Relaxed structures from a DFT study of C at the Σ7 (321)[-111] symmetric tilt grain boundary in bcc Mo

They can include metastable forms and reference structures, such as a clean host or a free molecule. Learned potentials proposed many of the starting structures, and made any amorphous part.

A periodic cell (CMo150), relaxed in r2SCAN with the first 20 atoms held:
151
Lattice="7.2764 6.8065 0 -6.3669 6.8065 0 0 0 25.7458" pbc="T T T"
Mo -0.894 1.156 0.536
Mo -4.533 7.961 0.536
Mo -1.804 7.962 0.536
Mo 0.925 7.962 0.536
Mo 3.654 7.962 0.536
Mo -1.869 3.673 0.943
Mo 0.859 3.672 0.943
Mo 3.588 3.673 0.943
Mo -0.05 10.479 0.943
Mo 2.678 10.479 0.943
Mo 0.036 1.312 23.963
Mo -3.602 8.119 23.963
Mo -0.873 8.119 23.963
Mo 1.855 8.119 23.963
Mo 4.584 8.119 23.963
Mo -2.767 5.698 24.999
Mo -0.039 5.698 24.999
Mo 2.69 5.698 24.999
Mo 5.419 5.698 24.999
Mo 1.78 12.504 24.999
Mo -5.475 6.015 2.043
Mo -2.745 6.014 2.042
Mo -0.014 6.015 2.042
Mo 2.714 6.018 2.041
Mo 5.443 6.018 2.042
Mo -0.027 1.716 2.889
Mo -3.657 8.519 2.886
Mo -0.918 8.521 2.88
Mo 1.802 8.524 2.894
Mo 4.526 8.523 2.895
Mo -3.648 4.104 3.638
Mo -0.923 4.105 3.631
Mo 1.812 4.106 3.628
Mo -1.823 10.914 3.627
Mo 0.901 10.912 3.635
Mo -4.575 6.544 4.53
Mo -1.843 6.543 4.531
Mo 0.879 6.552 4.53
Mo 3.614 6.562 4.533
Mo 6.335 6.552 4.537
Mo 0.873 2.188 5.339
Mo -2.721 8.989 5.322
Mo -1.851 2.198 5.383
Mo -0.021 8.998 5.366
Mo 2.701 8.998 5.379
Mo -2.745 4.603 6.199
Mo -0.016 4.612 6.186
Mo 2.723 4.645 6.163
Mo -0.922 11.434 6.183
Mo 1.797 11.421 6.19
Mo -3.658 7.041 7.027
Mo -0.927 7.057 7.043
Mo 1.793 7.071 7.048
Mo -0.027 0.269 7.051
Mo 4.528 7.086 7.066
Mo 1.923 2.663 7.719
Mo -1.819 9.506 7.901
Mo 0.879 9.5 7.92
Mo 3.599 9.501 7.941
Mo -0.918 2.713 7.987
Mo -4.595 5.104 8.689
Mo -1.887 5.117 8.694
Mo 0.861 5.052 8.723
Mo 3.618 5.113 8.677
Mo -0.025 11.928 8.694
C 0.767 2.983 9.376
Mo -2.777 7.608 9.533
Mo 0.864 0.848 9.582
Mo -0.034 7.606 9.55
Mo 2.687 7.577 9.569
Mo 5.403 7.596 9.618
Mo 2.642 3.153 10.516
Mo -0.93 9.949 10.542
Mo -2.801 3.169 10.642
Mo 1.782 9.959 10.565
Mo -0.193 3.281 11.119
Mo 4.452 5.532 11.07
Mo -3.759 5.619 11.055
Mo 1.746 5.606 11.091
Mo -1.038 5.686 11.051
Mo 0.815 12.368 11.076
Mo -1.852 7.983 12.143
Mo -0.981 1.052 12.214
Mo -4.555 7.927 12.193
Mo 0.886 7.942 12.151
Mo 3.588 7.924 12.167
Mo -0.048 5.531 13.363
Mo -2.764 5.556 13.366
Mo 2.675 5.58 13.401
Mo 5.404 5.587 13.401
Mo 1.779 12.378 13.39
Mo -1.828 3.076 13.916
Mo 0.91 3.074 13.918
Mo -2.72 9.9 13.883
Mo 0.009 9.903 13.875
Mo 2.741 9.896 13.872
Mo -4.547 7.532 14.939
Mo -1.825 7.54 14.91
Mo 3.629 7.543 14.936
Mo 0.897 7.551 14.92
Mo 6.366 7.542 14.955
Mo -3.645 5.069 15.77
Mo -0.92 5.07 15.769
Mo 1.805 5.071 15.779
Mo 4.538 5.067 15.781
Mo 0.901 11.873 15.778
Mo -0.008 2.675 16.544
Mo 2.723 2.673 16.536
Mo -0.923 9.482 16.527
Mo 1.804 9.482 16.527
Mo 4.53 9.483 16.535
Mo -5.446 7.05 17.427
Mo -2.718 7.051 17.419
Mo 0.005 7.054 17.415
Mo 2.732 7.053 17.421
Mo 5.463 7.053 17.429
Mo -1.814 4.617 18.258
Mo 0.914 4.617 18.257
Mo 3.644 4.616 18.259
Mo 0.006 11.421 18.257
Mo 2.735 11.424 18.257
Mo -0.911 2.202 19.077
Mo 1.82 2.201 19.078
Mo -1.82 9.006 19.075
Mo 0.907 9.008 19.073
Mo 3.634 9.008 19.076
Mo -3.634 6.569 19.932
Mo -0.906 6.57 19.93
Mo 1.82 6.571 19.932
Mo 4.549 6.569 19.933
Mo 0.913 13.376 19.934
Mo -2.723 4.149 20.801
Mo 0.006 4.148 20.803
Mo 2.734 4.149 20.801
Mo -0.904 10.955 20.802
Mo 1.824 10.955 20.802
Mo 0.91 1.741 21.578
Mo -2.728 8.548 21.577
Mo 0.001 8.548 21.578
Mo 2.729 8.548 21.577
Mo 5.457 8.548 21.578
Mo -4.552 6.086 22.444
Mo -1.824 6.086 22.444
Mo 0.904 6.087 22.443
Mo 3.633 6.086 22.443
Mo 6.362 6.086 22.444
Mo -0.918 3.717 23.414
Mo 1.81 3.718 23.415
Mo -1.829 10.524 23.414
Mo 0.9 10.524 23.414
Mo 3.629 10.524 23.414

A periodic cell (CMo150), relaxed in r2SCAN with the first 20 atoms held:
151
Lattice="7.2764 6.8065 0 -6.3669 6.8065 0 0 0 25.7458" pbc="T T T"
Mo -0.894 1.156 0.536
Mo -4.533 7.961 0.536
Mo -1.804 7.962 0.536
Mo 0.925 7.962 0.536
Mo 3.654 7.962 0.536
Mo -1.869 3.673 0.943
Mo 0.859 3.672 0.943
Mo 3.588 3.673 0.943
Mo -0.05 10.479 0.943
Mo 2.678 10.479 0.943
Mo 0.036 1.312 23.963
Mo -3.602 8.119 23.963
Mo -0.873 8.119 23.963
Mo 1.855 8.119 23.963
Mo 4.584 8.119 23.963
Mo -2.767 5.698 24.999
Mo -0.039 5.698 24.999
Mo 2.69 5.698 24.999
Mo 5.419 5.698 24.999
Mo 1.78 12.504 24.999
Mo -5.46 5.992 2.038
Mo -2.732 5.99 2.039
Mo -0.005 5.992 2.038
Mo 2.725 5.991 2.037
Mo 5.454 5.993 2.037
Mo -0.005 1.675 2.896
Mo -3.646 8.479 2.894
Mo -0.917 8.478 2.893
Mo 1.815 8.481 2.89
Mo 4.544 8.482 2.894
Mo -3.63 4.059 3.63
Mo -0.904 4.058 3.635
Mo 1.823 4.058 3.631
Mo -1.813 10.864 3.629
Mo 0.918 10.865 3.627
Mo -4.556 6.489 4.534
Mo -1.832 6.488 4.535
Mo 0.899 6.488 4.529
Mo 3.63 6.49 4.528
Mo 6.36 6.49 4.529
Mo -1.82 2.124 5.366
Mo 0.903 2.12 5.374
Mo -2.738 8.925 5.364
Mo -0.002 8.925 5.354
Mo 2.728 8.929 5.36
Mo -2.721 4.537 6.198
Mo 0.005 4.537 6.19
Mo 2.735 4.541 6.177
Mo -0.903 11.342 6.165
Mo 1.832 11.343 6.179
Mo 0.006 0.175 7.037
Mo -0.908 6.969 7.04
Mo 1.831 6.975 7.031
Mo 4.559 6.981 7.035
Mo -3.641 6.972 7.058
Mo -0.89 2.59 7.933
Mo 1.828 2.6 7.903
Mo -1.81 9.392 7.872
Mo 0.923 9.389 7.875
Mo 3.666 9.397 7.899
Mo -4.546 4.989 8.702
Mo -1.805 5.005 8.72
Mo 0.929 5.01 8.693
Mo 3.656 5.013 8.671
Mo 0.007 11.815 8.65
Mo 0.044 7.457 9.537
Mo 2.771 7.468 9.543
Mo -5.439 7.467 9.623
Mo -2.692 7.473 9.551
Mo 5.48 7.453 9.573
Mo -0.869 9.811 10.437
Mo -2.674 3.062 10.539
Mo 0.052 3.079 10.54
Mo 2.802 3.069 10.454
Mo 1.907 9.812 10.458
Mo 4.486 5.449 11.107
Mo -3.688 5.514 11.098
Mo -0.903 5.476 11.105
Mo 1.827 5.465 11.107
Mo 0.706 12.002 11.106
C -5.398 6.788 11.602
Mo -0.796 1.08 12.096
Mo 1.044 7.924 12.092
Mo 3.719 7.934 12.127
Mo -1.59 7.971 12.123
Mo -4.148 8.187 12.35
Mo -2.729 5.678 13.424
Mo -0.018 5.699 13.429
Mo 2.691 5.721 13.449
Mo 1.81 12.557 13.428
Mo 5.407 5.722 13.452
Mo -1.811 3.182 13.825
Mo 0 10.032 13.798
Mo 2.737 10.02 13.8
Mo 0.895 3.209 13.88
Mo -2.722 10.063 13.926
Mo -1.867 7.677 14.9
Mo 0.867 7.677 14.907
Mo 3.604 7.67 14.932
Mo 6.333 7.666 14.922
Mo -4.574 7.655 14.981
Mo -3.65 5.16 15.778
Mo -0.927 5.167 15.786
Mo 1.798 5.175 15.803
Mo 4.537 5.162 15.796
Mo 0.894 11.968 15.79
Mo -0.035 2.777 16.53
Mo 2.702 2.78 16.544
Mo -0.931 9.577 16.53
Mo 1.787 9.584 16.506
Mo 4.516 9.582 16.515
Mo -5.471 7.134 17.433
Mo -2.733 7.136 17.425
Mo -0.013 7.147 17.413
Mo 2.717 7.144 17.42
Mo 5.447 7.137 17.427
Mo -1.827 4.694 18.259
Mo 0.899 4.695 18.263
Mo 3.633 4.696 18.264
Mo -0.005 11.495 18.264
Mo 2.722 11.497 18.258
Mo -0.924 2.27 19.076
Mo 1.805 2.27 19.081
Mo -1.832 9.075 19.078
Mo 0.898 9.075 19.075
Mo 3.624 9.076 19.071
Mo -3.642 6.627 19.933
Mo -0.914 6.628 19.932
Mo 1.811 6.63 19.93
Mo 4.54 6.629 19.931
Mo 0.904 13.435 19.936
Mo -2.731 4.195 20.799
Mo -0.003 4.195 20.801
Mo 2.727 4.195 20.802
Mo -0.91 11 20.801
Mo 1.821 11 20.799
Mo 0.903 1.781 21.58
Mo -2.734 8.589 21.581
Mo -0.005 8.589 21.58
Mo 2.723 8.588 21.579
Mo 5.45 8.589 21.579
Mo -4.556 6.11 22.442
Mo -1.827 6.112 22.441
Mo 0.902 6.113 22.441
Mo 3.63 6.112 22.441
Mo 6.359 6.112 22.44
Mo -0.923 3.73 23.408
Mo 1.806 3.731 23.409
Mo -1.832 10.537 23.411
Mo 0.895 10.537 23.409
Mo 3.625 10.537 23.41

A periodic cell (CMo150), relaxed in r2SCAN with the first 20 atoms held:
151
Lattice="7.2764 6.8065 0 -6.3669 6.8065 0 0 0 25.7458" pbc="T T T"
Mo -0.894 1.156 0.536
Mo -4.533 7.961 0.536
Mo -1.804 7.962 0.536
Mo 0.925 7.962 0.536
Mo 3.654 7.962 0.536
Mo -1.869 3.673 0.943
Mo 0.859 3.672 0.943
Mo 3.588 3.673 0.943
Mo -0.05 10.479 0.943
Mo 2.678 10.479 0.943
Mo 0.036 1.312 23.963
Mo -3.602 8.119 23.963
Mo -0.873 8.119 23.963
Mo 1.855 8.119 23.963
Mo 4.584 8.119 23.963
Mo -2.767 5.698 24.999
Mo -0.039 5.698 24.999
Mo 2.69 5.698 24.999
Mo 5.419 5.698 24.999
Mo 1.78 12.504 24.999
Mo -5.465 6.017 2.041
Mo -2.736 6.018 2.042
Mo -0.008 6.018 2.041
Mo 2.723 6.017 2.038
Mo 5.453 6.015 2.04
Mo -0.009 1.717 2.89
Mo -3.648 8.523 2.891
Mo -0.92 8.524 2.891
Mo 1.808 8.524 2.891
Mo 4.537 8.524 2.891
Mo -3.636 4.107 3.63
Mo -0.907 4.105 3.629
Mo 1.823 4.106 3.631
Mo -1.815 10.912 3.632
Mo 0.913 10.912 3.634
Mo 3.63 6.549 4.528
Mo -4.561 6.556 4.533
Mo -1.837 6.556 4.535
Mo 0.897 6.552 4.527
Mo 6.357 6.552 4.532
Mo -1.827 2.191 5.361
Mo 0.904 2.195 5.368
Mo -2.738 9.004 5.371
Mo -0.01 9.006 5.37
Mo 2.722 9 5.363
Mo -2.729 4.623 6.175
Mo 0.004 4.623 6.175
Mo 2.739 4.617 6.179
Mo -0.899 11.426 6.187
Mo 1.828 11.432 6.186
Mo -0.911 7.078 7.036
Mo 1.83 7.072 7.03
Mo 4.557 7.064 7.038
Mo 0.012 0.263 7.053
Mo -3.646 7.086 7.059
Mo -0.909 2.69 7.885
Mo 1.829 2.7 7.917
Mo -1.82 9.504 7.93
Mo 0.921 9.501 7.903
Mo 3.646 9.499 7.904
Mo -1.827 5.141 8.649
Mo -4.529 5.109 8.684
Mo 0.932 5.131 8.653
Mo 3.665 5.106 8.679
Mo 0.028 11.922 8.687
Mo 0.037 7.587 9.539
Mo 2.764 7.575 9.549
Mo -5.406 7.616 9.648
Mo -2.694 7.587 9.59
Mo 5.487 7.587 9.559
Mo -0.076 3.3 10.362
Mo -2.704 3.122 10.54
Mo 1.877 9.939 10.531
Mo -0.826 9.959 10.524
Mo 2.767 3.127 10.618
Mo 1.813 5.581 11.047
Mo -3.64 5.508 11.054
Mo -0.927 5.604 11.061
Mo 4.545 5.554 11.06
Mo 0.906 12.359 11.075
C 1.026 2.178 11.62
Mo -0.759 1.134 12.127
Mo 1.106 7.959 12.137
Mo 3.754 7.911 12.152
Mo -1.482 7.976 12.191
Mo -4 7.769 12.428
Mo -2.724 5.47 13.398
Mo -0.005 5.567 13.392
Mo 2.726 5.559 13.382
Mo 5.45 5.564 13.389
Mo 1.787 12.329 13.401
Mo 0.883 3.079 13.764
Mo -1.823 3.067 13.911
Mo -0.003 9.896 13.911
Mo 2.733 9.876 13.888
Mo -2.718 9.906 13.96
Mo -1.873 7.52 14.91
Mo 0.868 7.537 14.903
Mo 3.603 7.529 14.922
Mo 6.332 7.533 14.904
Mo -4.597 7.498 14.967
Mo -3.654 5.048 15.788
Mo -0.908 5.054 15.771
Mo 1.804 5.065 15.771
Mo 4.536 5.065 15.779
Mo 0.89 11.856 15.785
Mo -0.021 2.666 16.518
Mo 2.693 2.673 16.517
Mo -0.937 9.466 16.533
Mo 1.79 9.466 16.529
Mo 4.525 9.467 16.526
Mo -5.474 7.04 17.427
Mo -2.736 7.037 17.416
Mo -0.011 7.043 17.413
Mo 2.717 7.044 17.416
Mo 5.446 7.043 17.422
Mo -1.823 4.606 18.254
Mo 0.905 4.607 18.257
Mo 3.631 4.609 18.255
Mo -0.006 11.411 18.264
Mo 2.723 11.41 18.264
Mo -0.923 2.195 19.074
Mo 1.808 2.196 19.074
Mo -1.836 9 19.07
Mo 0.895 8.998 19.076
Mo 3.625 8.999 19.076
Mo -3.641 6.563 19.93
Mo -0.915 6.563 19.929
Mo 1.812 6.562 19.927
Mo 4.541 6.564 19.928
Mo 0.905 13.37 19.931
Mo -2.73 4.144 20.803
Mo -0.003 4.144 20.8
Mo 2.726 4.145 20.801
Mo -0.912 10.951 20.801
Mo 1.819 10.95 20.803
Mo 0.905 1.737 21.574
Mo -2.733 8.543 21.576
Mo -0.006 8.543 21.575
Mo 2.724 8.543 21.575
Mo 5.453 8.541 21.576
Mo -4.557 6.084 22.443
Mo -1.828 6.083 22.443
Mo 0.9 6.084 22.442
Mo 3.628 6.084 22.443
Mo 6.357 6.083 22.443
Mo -0.921 3.716 23.412
Mo 1.807 3.716 23.411
Mo -1.831 10.522 23.413
Mo 0.897 10.523 23.412
Mo 3.626 10.522 23.412

A periodic cell (CMo150), relaxed in r2SCAN with the first 20 atoms held:
151
Lattice="7.2764 6.8065 0 -6.3669 6.8065 0 0 0 25.7458" pbc="T T T"
Mo -0.894 1.156 0.536
Mo -4.533 7.961 0.536
Mo -1.804 7.962 0.536
Mo 0.925 7.962 0.536
Mo 3.654 7.962 0.536
Mo -1.869 3.673 0.943
Mo 0.859 3.672 0.943
Mo 3.588 3.673 0.943
Mo -0.05 10.479 0.943
Mo 2.678 10.479 0.943
Mo 0.036 1.312 23.963
Mo -3.602 8.119 23.963
Mo -0.873 8.119 23.963
Mo 1.855 8.119 23.963
Mo 4.584 8.119 23.963
Mo -2.767 5.698 24.999
Mo -0.039 5.698 24.999
Mo 2.69 5.698 24.999
Mo 5.419 5.698 24.999
Mo 1.78 12.504 24.999
Mo -5.486 5.988 2.04
Mo -2.758 5.988 2.04
Mo -0.03 5.989 2.041
Mo 2.699 5.987 2.039
Mo 5.427 5.989 2.039
Mo -0.035 1.669 2.895
Mo -3.674 8.475 2.896
Mo -0.946 8.475 2.896
Mo 1.784 8.476 2.894
Mo 4.513 8.477 2.894
Mo -3.667 4.054 3.63
Mo -0.94 4.053 3.631
Mo 1.788 4.052 3.629
Mo -1.85 10.858 3.628
Mo 0.879 10.86 3.626
Mo -4.602 6.48 4.532
Mo -1.875 6.481 4.533
Mo 0.852 6.48 4.531
Mo 3.582 6.48 4.528
Mo 6.314 6.48 4.528
Mo -1.874 2.11 5.364
Mo 0.852 2.109 5.37
Mo -2.79 8.915 5.368
Mo -0.058 8.916 5.362
Mo 2.67 8.918 5.361
Mo -2.781 4.525 6.186
Mo -0.052 4.527 6.185
Mo 2.672 4.522 6.178
Mo -0.961 11.328 6.176
Mo 1.768 11.332 6.182
Mo -0.057 0.152 7.036
Mo -3.698 6.961 7.048
Mo -0.973 6.962 7.044
Mo 1.757 6.962 7.033
Mo 4.484 6.961 7.024
Mo -0.967 2.584 7.913
Mo 1.742 2.576 7.915
Mo -1.888 9.38 7.902
Mo 0.846 9.381 7.899
Mo 3.574 9.39 7.898
Mo -4.603 4.991 8.694
Mo -1.873 4.986 8.702
Mo 0.847 4.995 8.697
Mo 3.572 4.979 8.676
Mo -0.066 11.783 8.684
Mo -0.062 7.448 9.547
Mo 2.657 7.43 9.543
Mo 5.37 7.424 9.493
Mo -5.522 7.431 9.559
Mo -2.798 7.447 9.569
Mo -2.807 3.02 10.479
Mo 2.68 3.018 10.474
Mo -0.966 9.825 10.499
Mo 1.763 9.831 10.488
Mo -0.073 3.037 10.569
Mo -3.711 5.435 11.109
Mo -0.999 5.448 11.101
Mo 1.732 5.43 11.102
Mo 4.421 5.369 11.086
Mo 0.836 12.188 11.086
Mo 6.15 7.663 11.934
Mo -1.837 7.904 12.117
Mo 0.87 7.901 12.096
Mo 3.557 7.881 12.089
Mo -4.644 7.945 12.154
C -0.02 2.273 12.782
Mo 5.404 5.644 13.428
Mo -2.763 5.734 13.423
Mo -0.012 5.745 13.443
Mo 2.713 5.738 13.428
Mo 1.784 12.503 13.418
Mo -1.759 3.204 13.695
Mo -2.633 9.97 13.775
Mo 0.071 9.964 13.783
Mo 2.764 10.014 13.756
Mo 1.087 3.33 14.047
Mo -0.813 0.89 14.843
Mo -1.768 7.671 14.941
Mo 0.967 7.677 14.922
Mo 3.721 7.696 14.893
Mo -4.454 7.656 14.962
Mo -3.596 5.159 15.771
Mo -0.868 5.178 15.785
Mo 1.889 5.227 15.83
Mo 4.601 5.184 15.784
Mo 0.949 11.979 15.77
Mo 0.05 2.795 16.529
Mo -0.87 9.591 16.515
Mo 1.864 9.588 16.504
Mo 4.598 9.589 16.48
Mo 2.794 2.792 16.562
Mo -2.672 7.148 17.431
Mo -5.405 7.152 17.412
Mo 0.051 7.162 17.429
Mo 2.791 7.166 17.413
Mo 5.524 7.167 17.396
Mo 0.054 11.512 18.248
Mo 2.778 11.508 18.244
Mo -1.771 4.702 18.253
Mo 0.961 4.714 18.264
Mo 3.703 4.711 18.264
Mo -0.874 2.282 19.067
Mo 1.857 2.282 19.077
Mo -1.777 9.089 19.084
Mo 0.946 9.088 19.069
Mo 3.677 9.089 19.066
Mo -3.603 6.638 19.928
Mo -0.873 6.637 19.934
Mo 1.859 6.641 19.932
Mo 4.588 6.642 19.925
Mo 0.946 13.445 19.923
Mo -2.697 4.202 20.793
Mo 0.034 4.201 20.799
Mo 2.765 4.203 20.799
Mo -0.872 11.009 20.798
Mo 1.854 11.008 20.794
Mo 0.929 1.788 21.579
Mo -2.708 8.595 21.58
Mo 0.023 8.597 21.579
Mo 2.75 8.595 21.575
Mo 5.478 8.596 21.574
Mo -4.535 6.117 22.436
Mo -1.807 6.117 22.439
Mo 0.923 6.118 22.44
Mo 3.653 6.118 22.437
Mo 6.382 6.118 22.435
Mo -0.91 3.733 23.407
Mo 1.819 3.734 23.411
Mo -1.819 10.541 23.409
Mo 0.91 10.541 23.409
Mo 3.637 10.54 23.408

A periodic cell (CMo150), relaxed in r2SCAN with the first 20 atoms held:
151
Lattice="7.2764 6.8065 0 -6.3669 6.8065 0 0 0 25.7458" pbc="T T T"
Mo -0.894 1.156 0.536
Mo -4.533 7.961 0.536
Mo -1.804 7.962 0.536
Mo 0.925 7.962 0.536
Mo 3.654 7.962 0.536
Mo -1.869 3.673 0.943
Mo 0.859 3.672 0.943
Mo 3.588 3.673 0.943
Mo -0.05 10.479 0.943
Mo 2.678 10.479 0.943
Mo 0.036 1.312 23.963
Mo -3.602 8.119 23.963
Mo -0.873 8.119 23.963
Mo 1.855 8.119 23.963
Mo 4.584 8.119 23.963
Mo -2.767 5.698 24.999
Mo -0.039 5.698 24.999
Mo 2.69 5.698 24.999
Mo 5.419 5.698 24.999
Mo 1.78 12.504 24.999
Mo -5.478 6.017 2.038
Mo -2.747 6.017 2.038
Mo -0.016 6.016 2.041
Mo 2.713 6.015 2.039
Mo 5.439 6.017 2.043
Mo -0.025 1.718 2.892
Mo -3.664 8.526 2.89
Mo -0.931 8.524 2.887
Mo 1.8 8.519 2.891
Mo 4.527 8.519 2.891
Mo -3.652 4.101 3.623
Mo -0.922 4.106 3.624
Mo 1.807 4.107 3.634
Mo -1.833 10.916 3.634
Mo 0.896 10.91 3.63
Mo 0.884 6.546 4.527
Mo 3.611 6.548 4.535
Mo -4.583 6.554 4.521
Mo -1.851 6.553 4.519
Mo 6.338 6.552 4.537
Mo -1.846 2.187 5.369
Mo 0.867 2.203 5.367
Mo -2.759 9.005 5.362
Mo -0.021 9.001 5.359
Mo 2.703 8.992 5.364
Mo -2.761 4.611 6.147
Mo -0.025 4.62 6.183
Mo 2.705 4.622 6.199
Mo -0.923 11.424 6.183
Mo 1.799 11.419 6.176
Mo -0.018 0.26 7.049
Mo -3.684 7.093 7.007
Mo -0.917 7.083 7.015
Mo 1.807 7.058 7.045
Mo 4.535 7.068 7.05
Mo 1.815 2.673 7.901
Mo -1.827 9.494 7.89
Mo 0.899 9.495 7.91
Mo 3.62 9.492 7.912
Mo -0.924 2.712 7.966
Mo -1.961 5.223 8.568
Mo 0.855 5.032 8.729
Mo -4.589 5.105 8.671
Mo 3.647 5.101 8.687
Mo -0.003 11.898 8.687
Mo -2.747 7.601 9.545
Mo 0.005 7.596 9.537
Mo -5.455 7.573 9.567
Mo 2.741 7.584 9.562
Mo 5.485 7.558 9.583
C -0.778 3.933 9.721
Mo -2.628 3.135 10.541
Mo 2.828 3.126 10.511
Mo -0.871 9.939 10.537
Mo 1.839 9.936 10.553
Mo -0.982 5.648 10.994
Mo -3.685 5.558 11.052
Mo 1.826 5.597 11.057
Mo 4.526 5.551 11.071
Mo 0.882 12.351 11.08
Mo 0.292 3.248 11.344
Mo -4.445 7.876 12.148
Mo 0.956 7.924 12.139
Mo 3.682 7.921 12.142
Mo -0.883 1.056 12.206
Mo -1.752 7.956 12.153
Mo 0.004 5.524 13.346
Mo -2.705 5.549 13.366
Mo 2.718 5.553 13.391
Mo 5.451 5.581 13.402
Mo 1.824 12.363 13.393
Mo -1.781 3.073 13.888
Mo -2.7 9.884 13.884
Mo 0.039 9.891 13.882
Mo 2.775 9.879 13.868
Mo 0.902 3.067 14.014
Mo -4.532 7.515 14.927
Mo -1.81 7.53 14.907
Mo 0.914 7.537 14.908
Mo 3.649 7.541 14.918
Mo 6.38 7.523 14.957
Mo -3.618 5.058 15.766
Mo -0.893 5.068 15.771
Mo 1.837 5.071 15.782
Mo 4.562 5.057 15.777
Mo 0.924 11.864 15.779
Mo 2.75 2.664 16.547
Mo -0.904 9.473 16.524
Mo 1.826 9.474 16.522
Mo 4.553 9.476 16.529
Mo 0.009 2.669 16.551
Mo -5.428 7.043 17.428
Mo -2.704 7.045 17.417
Mo 0.023 7.049 17.414
Mo 2.751 7.048 17.416
Mo 5.478 7.045 17.426
Mo -1.799 4.612 18.258
Mo 0.932 4.614 18.259
Mo 3.661 4.61 18.26
Mo 0.023 11.415 18.256
Mo 2.753 11.417 18.255
Mo -0.898 2.197 19.078
Mo 1.834 2.196 19.08
Mo -1.804 9.002 19.077
Mo 0.921 9.003 19.07
Mo 3.648 9.003 19.073
Mo -3.622 6.566 19.933
Mo -0.894 6.567 19.928
Mo 1.833 6.567 19.93
Mo 4.562 6.566 19.931
Mo 0.926 13.371 19.932
Mo -2.713 4.146 20.8
Mo 0.016 4.147 20.803
Mo 2.745 4.147 20.801
Mo -0.892 10.952 20.802
Mo 1.835 10.952 20.801
Mo 0.918 1.74 21.579
Mo -2.72 8.545 21.578
Mo 0.009 8.545 21.577
Mo 2.737 8.546 21.576
Mo 5.465 8.546 21.577
Mo -4.546 6.084 22.444
Mo -1.818 6.085 22.444
Mo 0.91 6.086 22.443
Mo 3.639 6.085 22.442
Mo 6.368 6.084 22.443
Mo -0.914 3.717 23.414
Mo 1.815 3.717 23.416
Mo -1.825 10.523 23.414
Mo 0.904 10.522 23.414
Mo 3.632 10.523 23.413
